Relaxed structures: Fm-3m Cu(100) on I41/a SrWO4(001)

9 cells of Cu(100) on 2 of SrWO4(001), with [01-1] along [110]; the film is strained by +1.0% and +1.0% in the plane and −1.4% along its normal. The learned potential PET-MAD placed the film on the substrate, for up to three pairs of terminations. DFT then relaxed up to 6 Å on each side of the interface, with the rest of the substrate held and the rest of the film rigid, and the same atoms of each slab alone.

The strained slab of Fm-3m Cu(100) alone (Cu63), relaxed in r2SCAN+rVV10:
63
Lattice="5.4062 5.4062 0 -5.4062 5.4062 0 0 0 24" pbc="T T F"
Cu 0.028 2.697 6.761
Cu -1.774 4.499 6.761
Cu 1.83 4.499 6.761
Cu -3.576 6.302 6.761
Cu 0.028 6.301 6.761
Cu 3.632 6.301 6.761
Cu -1.773 8.104 6.761
Cu 1.829 8.103 6.761
Cu 0.029 9.906 6.761
Cu 0.028 0.895 8.465
Cu -1.774 2.697 8.465
Cu 1.83 2.697 8.465
Cu -3.576 4.499 8.465
Cu 0.028 4.499 8.465
Cu 3.632 4.499 8.465
Cu -1.774 6.301 8.465
Cu 1.83 6.301 8.465
Cu 0.028 8.103 8.465
Cu 0.028 2.697 10.227
Cu -1.774 4.499 10.227
Cu 1.83 4.499 10.227
Cu -3.576 6.301 10.227
Cu 0.028 6.301 10.227
Cu 3.632 6.301 10.227
Cu -1.774 8.104 10.227
Cu 1.83 8.103 10.227
Cu 0.028 9.906 10.227
Cu 0.029 0.895 12.001
Cu -1.774 2.697 12.001
Cu 1.831 2.697 12.001
Cu -3.575 4.499 12.001
Cu 0.029 4.499 12.001
Cu 3.633 4.499 12.001
Cu -1.774 6.301 12.001
Cu 1.831 6.301 12.001
Cu 0.029 8.103 12.001
Cu 0.028 2.698 13.729
Cu -1.774 4.5 13.729
Cu 1.83 4.5 13.729
Cu -3.576 6.302 13.729
Cu 0.028 6.302 13.729
Cu 3.632 6.302 13.729
Cu -1.774 8.104 13.729
Cu 1.83 8.104 13.729
Cu 0.028 9.906 13.729
Cu 0.026 0.894 15.485
Cu -1.776 2.696 15.485
Cu 1.828 2.696 15.485
Cu -3.578 4.498 15.485
Cu 0.026 4.498 15.485
Cu 3.63 4.498 15.485
Cu -1.776 6.301 15.485
Cu 1.828 6.301 15.485
Cu 0.026 8.102 15.485
Cu 0.025 2.696 17.178
Cu -1.777 4.498 17.178
Cu 1.827 4.498 17.178
Cu -3.579 6.3 17.178
Cu 0.025 6.3 17.178
Cu 3.63 6.3 17.178
Cu -1.777 8.102 17.178
Cu 1.827 8.102 17.178
Cu 0.025 9.904 17.178
